Crystal record: Sn2In2Te5 (P3m1)

This crystal was modelled from Sn2Sb2Te5 (P-3m1; itself a constructed crystal) by replacing Sb by In, then rearranging the Sn and In atoms into a pattern of space group P3m1.

How was it computed?
The geometry is from r2SCAN+rVV10 (VASP, 450 eV cutoff) under symmetry constraints. Single-point runs followed with the hybrid HSE06 (VASP). Values from rev-vdW-DF2 (VASP) follow a separate relaxation.

Computing times, on virtual CPUs of a shared AMD EPYC server
Method | k-points | One run
r2SCAN+rVV10 (VASP) | 8×8×1 | 3.7 min on 8 CPUs
rev-vdW-DF2 (VASP) | 8×8×1 | 2.1 min on 8 CPUs
rMS-RPBEl (VASP) | 8×8×1 | 8.7 min on 2 CPUs
HSE06 (VASP) | 8×8×1 | 45 min on 16 CPUs
One run is the wall time to compute the 18-atom cell from scratch, at fixed geometry with those k-points, plus any analysis of its bands, orbitals and charges, which differs between methods. HSE06 (VASP) takes its exact exchange from every second k-point along each axis.

HSE06 tends to make a metal's bands too wide and its moments too large, so a GGA is often nearer to measurement. The density of states is a broadened average over interpolated bands, and can be 20% or more from the value at the Fermi level itself.

Where are the atoms?
The crystal is trigonal, P3m1 (No. 156), with a = 4.338 Å, c = 34.972 Å. Its sites are Sn 1b (1/3, 2/3, 0.0544), 1b (1/3, 2/3, 0.5536), 1c (2/3, 1/3, 0.4456), 1a (0, 0, 0.8365); In 1c (2/3, 1/3, 0.9468), 1a (0, 0, 0.1637), 1a (0, 0, 0.6625), 1a (0, 0, 0.3365); Te 1a (0, 0, 0.9990), 1a (0, 0, 0.4997), 1b (1/3, 2/3, 0.2047), 1b (1/3, 2/3, 0.7040), 1c (2/3, 1/3, 0.2953), 1c (2/3, 1/3, 0.7914), 1b (1/3, 2/3, 0.3933), 1b (1/3, 2/3, 0.9016), 1c (2/3, 1/3, 0.1053), 1c (2/3, 1/3, 0.6061).

What does the calculation predict?
Property | Method and value
Formation energy (eV/atom) | r2SCAN+rVV10 gives −0.329, rev-vdW-DF2 gives −0.267
Volume per atom (Å³) | r2SCAN+rVV10 gives 31.66, rev-vdW-DF2 gives 31.76
Density of states within 0.4 eV of E_F (states/eV per atom) | r2SCAN+rVV10 gives 0.30, HSE06 gives 0.22, rev-vdW-DF2 gives 0.37

It has no band gap in r2SCAN+rVV10. It has none in HSE06 either.